Relaxed structures from a DFT study of interstitial Ti in SiC (P63mc)

They can include metastable forms and reference structures, such as a clean host or a free molecule. Learned potentials proposed many of the starting structures, and made any amorphous part.

A periodic cell (C92Si92Ti, charge +2, atomic moments summing to 1.4 μB), relaxed in r2SCAN:
185
Lattice="1.5389 7.9964 10.0772 10.7724 7.9964 0 -9.2335 10.6619 0" pbc="T T T"
Si -1.543 7.993 0.003
Si 1.536 7.991 0.007
Si 4.617 7.994 0.002
Si -3.076 10.659 0
Si -0.004 10.655 0.005
Si 3.074 10.655 0.004
Si -1.532 13.328 -0.001
C 9.137 10.718 1.841
C -4.519 13.383 1.842
C 3.077 15.881 1.843
C 1.539 2.672 1.887
C -0.004 5.332 1.89
C 3.082 5.332 1.89
C -4.623 7.996 1.889
C -1.544 7.995 1.89
C 1.537 7.992 1.893
C 4.616 7.997 1.89
C 7.694 8.003 1.887
C -6.151 10.659 1.887
C -3.076 10.663 1.89
C -0.002 10.655 1.89
C 3.071 10.656 1.89
C 6.137 10.661 1.885
C -1.52 13.33 1.886
C 1.538 13.306 1.886
C 4.618 13.308 1.886
C 7.679 13.338 1.884
C -3.062 16.008 1.885
C 0.005 15.991 1.889
C 1.533 18.655 1.888
Si 10.598 9.872 2.394
Si -5.984 12.539 2.385
Si 3.075 17.569 2.396
Si -1.561 4.484 2.52
Si 1.538 4.465 2.523
Si -3.081 7.111 2.52
Si -0.004 7.113 2.52
Si 3.078 7.113 2.521
Si 6.155 7.116 2.52
Si -4.6 9.763 2.525
Si -1.535 9.768 2.52
Si 1.536 9.768 2.522
Si 4.605 9.771 2.522
Si 7.649 9.772 2.521
Si -3.031 12.435 2.521
Si 0.005 12.426 2.522
Si 3.078 12.426 2.524
Si 6.152 12.432 2.522
Si -4.594 15.146 2.52
Si -1.535 15.104 2.521
Si 1.516 15.062 2.523
Si 4.64 15.063 2.523
Si -0.019 17.76 2.525
Ti 3.081 19.547 3.419
C 1.538 4.472 4.413
C -0.003 7.113 4.413
C 3.078 7.114 4.414
C -4.594 9.758 4.414
C -1.535 9.772 4.413
C 1.538 9.771 4.416
C 4.613 9.773 4.415
C 7.685 9.775 4.412
C -3.07 12.438 4.41
C 0.001 12.434 4.415
C 3.077 12.434 4.417
C 6.155 12.437 4.415
C 9.228 12.445 4.411
C -4.611 15.112 4.411
C -1.541 15.101 4.413
C 1.535 15.094 4.414
C 4.619 15.095 4.414
C 7.696 15.103 4.412
C 3.074 17.717 4.449
C -3.084 17.772 4.413
C -0.027 17.755 4.416
C 1.493 20.459 4.447
C -6.113 12.464 4.452
Si -0.012 5.348 5.041
Si -1.54 7.998 5.039
Si 1.537 7.998 5.038
Si 4.613 8 5.038
Si -3.06 10.661 5.041
Si 0.003 10.659 5.039
Si 3.075 10.658 5.039
Si 6.144 10.664 5.04
Si -1.531 13.328 5.039
Si 1.538 13.315 5.043
Si 4.615 13.316 5.042
Si 7.687 13.332 5.039
Si -6.146 16.01 5.041
Si -3.072 15.999 5.041
Si -0.008 15.975 5.045
Si 6.162 15.975 5.045
Si -1.559 18.661 5.043
Si 9.197 10.683 5.056
Si -4.579 13.348 5.056
Si 3.077 15.949 5.061
Si 1.454 18.609 5.109
Si 4.699 18.61 5.109
Si 3.076 21.42 5.106
C 1.539 7.998 6.927
C -3.08 10.661 6.924
C -0.002 10.663 6.927
C 3.077 10.663 6.928
C 6.157 10.663 6.928
C -4.611 13.328 6.932
C -1.54 13.329 6.924
C 1.538 13.326 6.929
C 4.617 13.326 6.929
C 7.696 13.331 6.924
C 10.771 13.33 6.926
C -6.154 15.993 6.926
C -3.078 15.995 6.926
C -0.002 15.989 6.929
C 3.076 15.985 6.939
C 6.155 15.99 6.929
C 9.233 15.994 6.925
C -4.617 18.66 6.927
C -1.541 18.658 6.928
C -0.002 21.326 6.933
C 1.53 18.652 6.955
C 4.62 18.652 6.955
C 3.076 21.329 6.951
Si 3.078 8.887 7.55
Si -1.544 11.553 7.547
Si -0.002 8.886 7.55
Si 1.538 11.55 7.552
Si 4.616 11.551 7.552
Si 7.694 11.559 7.552
Si -3.072 14.22 7.56
Si -0.001 14.211 7.559
Si 3.078 14.205 7.565
Si 6.157 14.213 7.559
Si 9.233 14.221 7.557
Si -7.696 16.885 7.551
Si -4.614 16.885 7.552
Si -1.541 16.88 7.56
Si 1.534 16.864 7.575
Si 4.618 16.863 7.574
Si 7.696 16.879 7.558
Si -3.079 19.548 7.553
Si 3.075 19.544 7.569
Si 6.167 19.549 7.569
Si -0.015 19.552 7.572
Si 1.529 22.223 7.569
Si 4.628 22.215 7.56
C -1.558 11.559 9.436
C -4.618 16.879 9.45
C 10.77 16.886 9.45
C -1.521 22.224 9.439
C 4.618 22.193 9.442
C 3.08 24.876 9.449
C 3.078 8.887 9.45
C 1.535 11.553 9.451
C 4.622 11.552 9.45
C -3.082 14.218 9.452
C -0.003 14.214 9.453
C 3.078 14.211 9.458
C 6.158 14.215 9.453
C 9.239 14.221 9.451
C -1.541 16.881 9.454
C 1.536 16.875 9.46
C 4.614 16.874 9.46
C 7.692 16.881 9.451
C -3.074 19.55 9.451
C -0.002 19.547 9.459
C 3.074 19.539 9.453
C 6.15 19.542 9.455
C 1.542 22.213 9.456
Si -0.026 10.678 10.027
Si -3.052 21.339 10.027
Si 4.617 23.962 10.03
Si 1.538 7.998 10.051
Si 3.078 10.666 10.051
Si -1.545 13.333 10.072
Si 1.535 13.331 10.076
Si 4.62 13.331 10.076
Si 7.701 13.337 10.072
Si -3.077 15.991 10.075
Si 9.23 15.995 10.073
Si -4.616 18.659 10.051
Si 7.687 18.655 10.074
Si 3.076 21.313 10.076
Si 6.159 21.315 10.076
Si 1.539 23.989 10.075

A periodic cell (C92Si92Ti, atomic moments summing to 1.2 μB), relaxed in r2SCAN:
185
Lattice="1.5389 7.9964 10.0772 10.7724 7.9964 0 -9.2335 10.6619 0" pbc="T T T"
Si 1.533 2.664 0.011
Si -0.008 5.331 0.006
Si 3.075 5.33 0.006
Si -4.617 7.992 0.002
Si -1.542 7.995 -0.001
Si 1.533 7.99 0.001
Si 4.612 7.993 0.002
Si 7.689 7.996 0.001
Si -6.157 10.658 0.008
Si -3.075 10.659 0.001
Si -0.002 15.989 0
Si 1.541 18.659 0.015
C 9.124 10.721 1.834
C -4.537 13.374 1.84
C 3.074 15.872 1.832
C 1.521 2.686 1.911
C -0.013 5.34 1.894
C 3.077 5.333 1.894
C -4.619 7.987 1.889
C -1.545 7.996 1.888
C 1.534 7.994 1.89
C 4.611 7.995 1.89
C 7.687 7.999 1.889
C -6.142 10.637 1.907
C -3.074 10.659 1.89
C -0.004 10.652 1.883
C 3.068 10.654 1.883
C 6.13 10.658 1.882
C -1.525 13.326 1.884
C 1.534 13.3 1.878
C 4.618 13.302 1.881
C 7.676 13.339 1.885
C -3.069 16.005 1.886
C -0.001 15.985 1.888
C 1.529 18.655 1.916
Si -1.568 4.481 2.526
Si 1.529 4.459 2.534
Si -3.083 7.11 2.52
Si -0.007 7.114 2.523
Si 3.074 7.11 2.523
Si 6.153 7.115 2.523
Si -4.607 9.758 2.531
Si -1.538 9.769 2.52
Si 1.533 9.769 2.519
Si 4.6 9.77 2.519
Si 7.645 9.772 2.522
Si 10.589 9.905 2.46
Si -3.043 12.434 2.521
Si 0.002 12.423 2.516
Si 3.075 12.424 2.518
Si 6.15 12.428 2.519
Si -5.992 12.527 2.472
Si -4.601 15.136 2.523
Si -1.538 15.103 2.521
Si 1.516 15.059 2.518
Si 4.635 15.059 2.523
Si 3.108 17.549 2.462
Si -0.011 17.765 2.529
Ti 3.065 19.538 3.446
C 1.537 4.473 4.42
C -0.007 7.114 4.416
C 3.076 7.113 4.416
C -4.59 9.754 4.417
C -1.534 9.77 4.413
C 1.534 9.769 4.415
C 4.606 9.773 4.415
C 7.667 9.778 4.413
C -3.06 12.439 4.411
C 0.001 12.428 4.412
C 3.075 12.425 4.415
C 6.153 12.429 4.414
C -6.062 12.486 4.438
C 9.209 12.462 4.415
C -4.605 15.116 4.414
C -1.539 15.101 4.413
C 1.532 15.074 4.41
C 4.624 15.065 4.415
C 7.691 15.104 4.413
C 3.111 17.628 4.425
C -3.082 17.774 4.416
C -0.017 17.759 4.413
C 1.427 20.528 4.422
Si -0.014 5.34 5.04
Si -1.545 7.997 5.038
Si 1.534 7.996 5.04
Si 4.612 7.999 5.039
Si -3.067 10.66 5.036
Si -0.002 10.656 5.039
Si 3.07 10.654 5.04
Si 6.14 10.66 5.04
Si -1.53 13.326 5.037
Si 1.536 13.309 5.039
Si 4.617 13.304 5.042
Si 7.68 13.336 5.039
Si -6.149 16.002 5.04
Si -3.071 16 5.04
Si 0.003 15.984 5.037
Si 6.153 15.977 5.038
Si 1.514 18.644 5.039
Si -1.544 18.663 5.038
Si 9.19 10.69 5.053
Si -4.582 13.343 5.051
Si 3.081 15.937 5.055
Si 4.664 18.613 5.077
Si 3.059 21.378 5.068
C 1.536 7.995 6.931
C -3.081 10.659 6.921
C -0.005 10.659 6.929
C 3.072 10.657 6.932
C 6.149 10.66 6.932
C -4.601 13.33 6.933
C -1.537 13.329 6.923
C 1.537 13.319 6.929
C 4.613 13.317 6.932
C 7.686 13.331 6.926
C 10.766 13.329 6.928
C -6.154 15.991 6.929
C -3.073 15.995 6.929
C 0.002 15.988 6.925
C 3.079 15.969 6.94
C 6.151 15.986 6.927
C 9.229 15.992 6.928
C 4.618 18.649 6.939
C -4.619 18.658 6.93
C -1.54 18.66 6.926
C 1.537 18.655 6.919
C -0.014 21.334 6.935
C 3.073 21.325 6.931
Si -1.549 11.553 7.546
Si 3.074 19.541 7.537
Si 4.623 22.203 7.547
Si -0.005 8.881 7.559
Si 3.075 8.882 7.564
Si 1.535 11.547 7.56
Si 4.61 11.545 7.561
Si 7.69 11.557 7.555
Si -3.071 14.22 7.561
Si 0 14.213 7.557
Si 3.076 14.202 7.567
Si 6.15 14.212 7.559
Si 9.227 14.216 7.558
Si -7.699 16.88 7.557
Si -4.614 16.88 7.556
Si -1.534 16.882 7.556
Si 1.541 16.873 7.552
Si 4.613 16.865 7.562
Si 7.689 16.879 7.555
Si -3.078 19.544 7.558
Si 6.158 19.547 7.557
Si -0.004 19.551 7.551
Si 1.528 22.215 7.556
C -1.562 11.559 9.433
C 1.536 16.876 9.45
C -0.002 19.545 9.449
C 3.072 19.538 9.439
C 6.149 19.54 9.448
C -1.531 22.221 9.44
C 4.616 22.189 9.432
C 3.078 8.885 9.464
C 1.531 11.548 9.457
C 4.613 11.547 9.459
C -3.081 14.216 9.452
C -0.005 14.214 9.453
C 3.073 14.206 9.46
C 6.151 14.213 9.455
C 9.233 14.217 9.453
C -4.619 16.877 9.453
C -1.542 16.88 9.453
C 4.612 16.873 9.455
C 7.689 16.878 9.45
C 10.769 16.881 9.457
C -3.078 19.546 9.456
C 1.539 22.211 9.45
C 3.077 24.876 9.456
Si -0.033 10.675 10.036
Si -3.059 21.335 10.04
Si 4.614 23.956 10.033
Si -1.547 13.331 10.074
Si 7.695 13.331 10.075
Si 1.536 18.653 10.071
Si 4.609 18.652 10.07
Si 7.682 18.655 10.071
Si 0.003 21.322 10.072
Si 3.074 21.31 10.065
Si 6.155 21.313 10.07

A periodic cell (C92Si92Ti, charge -1, atomic moments summing to 0.5 μB), relaxed in r2SCAN:
185
Lattice="1.5389 7.9964 10.0772 10.7724 7.9964 0 -9.2335 10.6619 0" pbc="T T T"
Si 1.537 2.665 0.027
Si -3.084 5.335 -0.001
Si -0.004 5.331 0.011
Si 3.079 5.333 0.01
Si 6.16 5.338 0
Si -4.617 7.995 0.005
Si -1.54 7.997 0.002
Si 1.535 7.993 0.001
Si 4.612 7.997 0.001
Si 7.689 7.998 0.004
Si -6.156 10.662 0.023
Si -3.073 10.663 0.006
Si 0.001 15.987 0.002
Si 1.538 18.657 0.021
C 9.142 10.716 1.839
C -4.526 13.38 1.842
C 3.077 15.885 1.837
C 1.539 2.691 1.917
C -0.006 5.34 1.896
C 3.084 5.341 1.896
C -4.617 7.992 1.89
C -1.542 7.997 1.89
C 1.536 7.996 1.891
C 4.612 8 1.89
C 7.685 8.001 1.89
C -6.136 10.65 1.915
C -3.068 10.66 1.893
C 0.001 10.654 1.885
C 3.071 10.657 1.883
C 6.135 10.66 1.883
C -1.519 13.327 1.884
C 1.538 13.303 1.879
C 4.62 13.305 1.882
C 7.681 13.338 1.886
C -3.064 16.01 1.887
C -0.002 15.983 1.889
C 1.514 18.642 1.915
Si -1.56 4.476 2.527
Si 1.54 4.454 2.536
Si -3.083 7.112 2.522
Si -0.004 7.112 2.524
Si 3.077 7.113 2.524
Si 6.154 7.118 2.524
Si -4.609 9.769 2.533
Si -1.536 9.771 2.521
Si 1.536 9.771 2.52
Si 4.604 9.773 2.521
Si 7.656 9.774 2.527
Si 10.592 9.869 2.487
Si -3.038 12.438 2.524
Si 0.007 12.426 2.518
Si 3.077 12.427 2.52
Si 6.153 12.431 2.521
Si -5.98 12.539 2.487
Si -4.595 15.139 2.527
Si -1.535 15.103 2.522
Si 1.521 15.064 2.523
Si 4.634 15.067 2.524
Si 3.072 17.565 2.485
Si -0.013 17.763 2.533
Ti 3.077 19.545 3.462
C 1.54 4.471 4.419
C -0.006 7.115 4.417
C 3.077 7.115 4.417
C -4.598 9.758 4.414
C -1.536 9.771 4.415
C 1.535 9.77 4.417
C 4.605 9.774 4.417
C 7.663 9.783 4.418
C -3.044 12.445 4.412
C 0.006 12.425 4.415
C 3.078 12.425 4.417
C 6.153 12.431 4.417
C -6.026 12.512 4.44
C 9.211 12.461 4.416
C -4.591 15.129 4.417
C -1.536 15.101 4.414
C 1.53 15.065 4.416
C 4.622 15.066 4.415
C 7.69 15.106 4.414
C 3.072 17.618 4.44
C -3.082 17.781 4.417
C -0.028 17.754 4.417
C 1.407 20.502 4.435
Si -0.009 5.335 5.038
Si -1.546 7.998 5.038
Si 1.536 7.995 5.042
Si 4.613 8 5.042
Si -3.076 10.666 5.033
Si -0.003 10.655 5.04
Si 3.071 10.655 5.044
Si 6.14 10.661 5.044
Si -1.523 13.327 5.037
Si 1.537 13.306 5.042
Si 4.618 13.308 5.043
Si 7.684 13.337 5.039
Si -6.146 15.996 5.038
Si -3.065 16.007 5.041
Si 0.004 15.982 5.038
Si 6.148 15.986 5.035
Si 1.504 18.635 5.046
Si 4.646 18.639 5.05
Si -1.545 18.668 5.039
Si 3.078 21.358 5.047
Si 9.195 10.685 5.055
Si -4.573 13.349 5.052
Si 3.076 15.942 5.058
C 1.538 7.997 6.932
C -3.081 10.662 6.92
C -0.003 10.66 6.931
C 3.074 10.659 6.935
C 6.149 10.663 6.935
C -4.594 13.337 6.937
C -1.532 13.33 6.926
C 1.539 13.317 6.933
C 4.614 13.319 6.934
C 7.688 13.333 6.927
C 10.768 13.329 6.926
C -6.151 15.992 6.929
C -3.07 15.999 6.931
C 0.003 15.988 6.928
C 3.076 15.967 6.946
C 6.15 15.989 6.925
C 9.23 15.993 6.927
C -4.619 18.661 6.933
C -1.541 18.662 6.928
C 1.531 18.653 6.927
C 4.617 18.653 6.928
C -0.016 21.335 6.94
C 3.076 21.325 6.923
Si -1.55 11.554 7.546
Si 3.074 19.543 7.525
Si 6.154 19.55 7.546
Si 1.534 22.212 7.549
Si 4.625 22.203 7.54
Si -0.004 8.882 7.561
Si 3.076 8.884 7.571
Si 1.537 11.547 7.564
Si 4.613 11.548 7.565
Si 7.692 11.559 7.558
Si -3.069 14.223 7.562
Si 0.003 14.214 7.558
Si 3.076 14.203 7.57
Si 6.151 14.216 7.558
Si 9.231 14.217 7.557
Si -7.696 16.879 7.556
Si -4.613 16.882 7.559
Si -1.533 16.884 7.557
Si 1.541 16.873 7.553
Si 4.61 16.874 7.552
Si 7.688 16.882 7.552
Si -3.077 19.547 7.562
Si -0.004 19.553 7.553
C -1.559 11.559 9.435
C 7.69 16.881 9.449
C 3.073 19.539 9.435
C 6.15 19.542 9.445
C -1.527 22.225 9.442
C 1.542 22.211 9.447
C 4.617 22.192 9.431
C 3.077 8.886 9.469
C 1.534 11.549 9.46
C 4.617 11.55 9.461
C -3.078 14.219 9.454
C -0.002 14.215 9.455
C 3.075 14.207 9.463
C 6.154 14.216 9.454
C 9.237 14.219 9.453
C -4.617 16.881 9.456
C -1.54 16.883 9.455
C 1.536 16.877 9.453
C 4.612 16.876 9.452
C 10.769 16.883 9.457
C -3.076 19.549 9.459
C 0 19.547 9.452
C 3.079 24.876 9.454
Si -0.027 10.676 10.043
Si -3.055 21.338 10.047
Si 4.617 23.959 10.039
Si 1.539 18.655 10.071
Si 4.609 18.655 10.068
Si 7.683 18.657 10.072
Si 0.007 21.324 10.073
Si 3.077 21.311 10.064
Si 6.156 21.315 10.069

A periodic cell (C92Si92Ti, charge +1, atomic moments summing to 2 μB), relaxed in r2SCAN:
185
Lattice="1.5389 7.9964 10.0772 10.7724 7.9964 0 -9.2335 10.6619 0" pbc="T T T"
Si -0.003 5.331 0.002
Si 3.078 5.332 0.002
Si -4.615 7.996 -0.001
Si -1.54 7.995 0.001
Si 1.538 7.992 0.002
Si 4.615 7.995 0
Si -3.076 10.661 0.001
C 9.133 10.721 1.832
C -4.517 13.386 1.835
C 3.078 15.876 1.831
C 1.538 2.676 1.905
C -0.005 5.335 1.891
C 3.082 5.334 1.891
C -4.62 7.995 1.889
C -1.542 7.996 1.889
C 1.537 7.994 1.889
C 4.615 7.997 1.888
C 7.692 8.002 1.889
C -6.149 10.658 1.904
C -3.074 10.662 1.89
C -0.002 10.654 1.883
C 3.071 10.657 1.882
C 6.136 10.66 1.881
C -1.518 13.329 1.883
C 1.538 13.304 1.878
C 4.621 13.306 1.881
C 7.68 13.341 1.884
C -3.063 16.01 1.885
C 0.003 15.987 1.888
C 1.53 18.653 1.903
Si 10.587 9.88 2.435
Si -5.972 12.546 2.437
Si 3.077 17.555 2.436
Si -1.562 4.483 2.52
Si 1.538 4.462 2.531
Si -3.08 7.114 2.52
Si -0.002 7.114 2.523
Si 3.077 7.114 2.522
Si 6.155 7.117 2.521
Si -4.603 9.765 2.529
Si -1.535 9.769 2.52
Si 1.536 9.771 2.517
Si 4.603 9.772 2.517
Si 7.648 9.773 2.519
Si -3.03 12.437 2.519
Si 0.007 12.425 2.516
Si 3.078 12.427 2.516
Si 6.154 12.43 2.517
Si -4.593 15.146 2.521
Si -1.536 15.104 2.52
Si 1.517 15.06 2.517
Si 4.639 15.062 2.518
Si -0.016 17.76 2.529
Ti 3.077 19.545 3.437
C 1.538 4.469 4.42
C -0.005 7.114 4.415
C 3.077 7.113 4.415
C -4.597 9.759 4.417
C -1.536 9.772 4.413
C 1.537 9.771 4.412
C 4.61 9.774 4.412
C 7.676 9.778 4.411
C -3.059 12.44 4.408
C 0.003 12.431 4.41
C 3.077 12.431 4.411
C 6.154 12.435 4.412
C -6.068 12.489 4.423
C 9.221 12.452 4.411
C -4.603 15.118 4.412
C -1.539 15.101 4.413
C 1.533 15.082 4.41
C 4.62 15.083 4.41
C 7.693 15.104 4.413
C 3.076 17.664 4.423
C -3.082 17.775 4.415
C -0.024 17.756 4.419
C 1.448 20.484 4.421
Si -0.011 5.344 5.041
Si -1.543 7.999 5.038
Si 1.536 7.998 5.037
Si 4.613 8.001 5.037
Si -3.066 10.662 5.037
Si 0.001 10.658 5.037
Si 3.073 10.657 5.037
Si 6.142 10.663 5.04
Si -4.573 13.349 5.05
Si -1.527 13.327 5.037
Si 1.538 13.311 5.04
Si 4.616 13.312 5.041
Si 7.685 13.334 5.039
Si -6.146 16.005 5.04
Si -3.069 16.002 5.041
Si -0.003 15.977 5.042
Si 6.157 15.978 5.041
Si -1.554 18.663 5.042
Si 9.193 10.685 5.051
Si 3.076 15.942 5.054
Si 1.483 18.625 5.085
Si 4.67 18.624 5.085
Si 3.075 21.386 5.082
C 1.536 7.995 6.927
C -3.08 10.661 6.92
C -0.004 10.661 6.927
C 3.074 10.658 6.927
C 6.152 10.663 6.93
C -4.601 13.332 6.929
C -1.535 13.33 6.923
C 1.539 13.321 6.928
C 4.614 13.322 6.929
C 7.69 13.332 6.924
C 10.767 13.329 6.927
C -6.152 15.992 6.928
C -3.071 15.998 6.928
C 0.003 15.989 6.928
C 3.077 15.977 6.936
C 6.152 15.989 6.927
C 9.229 15.994 6.926
C -4.618 18.659 6.927
C -1.54 18.661 6.928
C 1.534 18.655 6.941
C 4.618 18.655 6.94
C -0.009 21.33 6.931
C 3.076 21.325 6.936
Si -1.546 11.555 7.545
Si 4.628 22.208 7.549
Si -0.004 8.882 7.553
Si 3.075 8.883 7.555
Si 1.537 11.547 7.555
Si 4.611 11.549 7.556
Si 7.693 11.56 7.553
Si -3.068 14.222 7.56
Si 0.002 14.212 7.559
Si 3.076 14.204 7.566
Si 6.152 14.214 7.559
Si 9.229 14.219 7.557
Si -7.697 16.881 7.552
Si -4.611 16.884 7.554
Si -1.534 16.883 7.559
Si 1.539 16.868 7.565
Si 4.615 16.868 7.564
Si 7.691 16.881 7.555
Si -3.08 19.546 7.556
Si 3.076 19.543 7.553
Si 6.164 19.55 7.56
Si -0.009 19.553 7.563
Si 1.53 22.218 7.561
C -1.558 11.56 9.432
C 3.075 19.541 9.444
C 6.153 19.544 9.448
C -1.524 22.224 9.437
C 4.62 22.192 9.432
C 3.076 8.884 9.455
C 1.535 11.549 9.455
C 4.617 11.549 9.456
C -3.078 14.22 9.452
C -0.001 14.214 9.454
C 3.076 14.21 9.458
C 6.155 14.215 9.453
C 9.236 14.219 9.452
C -4.617 16.881 9.453
C -1.539 16.883 9.454
C 1.538 16.877 9.455
C 4.614 16.877 9.454
C 7.693 16.88 9.45
C 10.77 16.883 9.452
C -3.078 19.549 9.455
C -0.002 19.548 9.454
C 1.542 22.213 9.451
C 3.079 24.875 9.451
Si -0.029 10.677 10.028
Si -3.053 21.34 10.031
Si 4.617 23.959 10.027
Si 1.539 7.997 10.071
Si 3.076 10.659 10.074
Si -1.544 13.332 10.073
Si 7.698 13.335 10.073
Si 9.23 15.994 10.075
Si -4.62 18.66 10.073
Si 1.538 18.654 10.074
Si 4.614 18.655 10.072
Si 7.687 18.656 10.07
Si 0.006 21.326 10.073
Si 3.078 21.315 10.067
Si 6.16 21.316 10.07
Si 1.537 23.988 10.075

A periodic cell (C92Si92Ti, charge +3, atomic moments summing to 0.7 μB), relaxed in r2SCAN:
185
Lattice="1.5389 7.9964 10.0772 10.7724 7.9964 0 -9.2335 10.6619 0" pbc="T T T"
Si -1.545 7.992 0
Si 1.534 7.99 0.006
Si 4.616 7.991 0.002
Si -0.006 10.652 0.004
Si 3.072 10.653 0.005
Si 4.619 13.316 -0.001
C 9.131 10.718 1.837
C -4.522 13.382 1.835
C 3.075 15.876 1.84
C 1.528 2.658 1.891
C -0.006 5.329 1.887
C 3.077 5.326 1.887
C -4.626 7.995 1.886
C -1.545 7.993 1.887
C 1.536 7.99 1.891
C 4.616 7.994 1.888
C 7.699 8.002 1.885
C -6.168 10.657 1.891
C -3.083 10.662 1.887
C -0.006 10.654 1.889
C 3.069 10.655 1.889
C 6.135 10.659 1.883
C -1.523 13.329 1.885
C 1.535 13.305 1.885
C 4.617 13.306 1.885
C 7.677 13.337 1.882
C -3.065 16.005 1.882
C 0.007 15.994 1.887
C 1.555 18.667 1.901
Si -5.996 12.532 2.314
Si 10.599 9.875 2.374
Si 3.08 17.568 2.379
Si -1.563 4.486 2.518
Si 1.533 4.469 2.524
Si -3.081 7.11 2.517
Si -0.004 7.112 2.518
Si 3.076 7.112 2.518
Si 6.155 7.113 2.517
Si -4.598 9.756 2.526
Si -1.538 9.765 2.518
Si 1.533 9.767 2.52
Si 4.603 9.769 2.52
Si 7.644 9.769 2.518
Si -3.034 12.433 2.517
Si 0.002 12.425 2.52
Si 3.076 12.425 2.523
Si 6.152 12.429 2.521
Si -4.598 15.145 2.514
Si -1.537 15.105 2.519
Si 1.511 15.059 2.521
Si 4.641 15.059 2.522
Si -0.019 17.76 2.529
Ti 3.134 19.576 3.492
C 1.536 4.479 4.414
C -0.003 7.115 4.41
C 3.078 7.114 4.41
C -4.587 9.751 4.416
C -1.534 9.77 4.411
C 1.538 9.771 4.413
C 4.614 9.772 4.413
C 7.686 9.771 4.408
C -3.076 12.434 4.407
C -0.001 12.434 4.413
C 3.076 12.433 4.416
C 6.154 12.436 4.414
C 9.23 12.444 4.409
C -6.128 12.454 4.439
C -4.618 15.109 4.406
C -1.544 15.1 4.41
C 1.533 15.096 4.411
C 4.619 15.095 4.413
C 7.698 15.099 4.41
C 3.07 17.73 4.425
C -3.085 17.769 4.41
C -0.026 17.755 4.417
C 1.503 20.448 4.421
Si -0.018 5.356 5.044
Si -1.54 7.997 5.039
Si 1.537 7.999 5.035
Si 4.613 8 5.035
Si -3.052 10.658 5.043
Si 0.004 10.658 5.037
Si 3.075 10.657 5.036
Si 6.144 10.664 5.038
Si 9.188 10.685 5.05
Si -1.531 13.327 5.038
Si 1.538 13.313 5.041
Si 4.614 13.313 5.041
Si 7.686 13.329 5.039
Si -6.145 16.017 5.042
Si -3.072 15.998 5.039
Si -0.011 15.973 5.045
Si 6.168 15.963 5.047
Si -1.562 18.658 5.043
Si -4.568 13.354 5.058
Si 3.075 15.938 5.055
Si 1.448 18.605 5.115
Si 4.718 18.57 5.136
Si 3.053 21.453 5.131
C 1.539 7.999 6.924
C -3.081 10.658 6.923
C -0.002 10.662 6.925
C 3.078 10.663 6.925
C 6.158 10.662 6.926
C -4.617 13.324 6.928
C -1.543 13.327 6.922
C 1.537 13.326 6.927
C 4.617 13.325 6.927
C 7.698 13.33 6.922
C 10.772 13.331 6.927
C -6.155 15.993 6.926
C -3.081 15.992 6.924
C -0.005 15.988 6.927
C 3.076 15.989 6.931
C 6.155 15.987 6.929
C 9.235 15.994 6.925
C -4.617 18.659 6.923
C -1.541 18.657 6.926
C 0.004 21.323 6.925
C 4.618 18.648 6.962
C 1.531 18.652 6.953
C 3.073 21.328 6.957
Si -0.001 8.885 7.548
Si 3.078 8.887 7.54
Si -1.543 11.552 7.545
Si 1.537 11.55 7.547
Si 4.616 11.55 7.547
Si 7.695 11.559 7.546
Si -4.614 16.885 7.548
Si -3.08 19.547 7.548
Si -3.072 14.22 7.558
Si -0.003 14.21 7.557
Si 3.077 14.204 7.561
Si 6.158 14.209 7.558
Si 9.232 14.222 7.556
Si -7.696 16.888 7.55
Si -1.543 16.878 7.559
Si 1.531 16.861 7.573
Si 4.619 16.854 7.579
Si 7.697 16.876 7.558
Si 3.07 19.541 7.573
Si 6.171 19.547 7.572
Si -0.017 19.55 7.571
Si 1.523 22.228 7.574
Si 4.628 22.218 7.561
C 3.079 8.888 9.443
C -1.56 11.558 9.434
C 1.534 11.553 9.448
C 4.621 11.552 9.449
C -3.086 14.214 9.449
C -4.619 16.878 9.448
C -3.076 19.548 9.449
C -1.519 22.223 9.433
C 4.616 22.191 9.44
C -0.006 14.213 9.45
C 3.076 14.211 9.453
C 6.157 14.212 9.451
C 9.239 14.22 9.45
C -1.543 16.879 9.452
C 1.535 16.873 9.457
C 4.613 16.872 9.46
C 7.692 16.879 9.451
C 10.772 16.885 9.452
C -0.003 19.546 9.456
C 3.072 19.538 9.452
C 6.148 19.54 9.454
C 1.542 22.213 9.457
C 3.08 24.877 9.451
Si 1.543 8.001 10.042
Si -0.028 10.679 10.019
Si 3.075 10.666 10.033
Si -4.618 18.657 10.034
Si -3.049 21.34 10.015
Si 4.616 23.959 10.024
Si -1.547 13.331 10.07
Si 1.533 13.333 10.072
Si 4.618 13.332 10.072
Si 7.701 13.335 10.068
Si -3.078 15.988 10.071
Si 9.23 15.994 10.07
Si -1.538 18.652 10.074
Si 7.685 18.653 10.072
Si 0.006 21.323 10.075
Si 3.074 21.311 10.076
Si 1.537 23.99 10.073
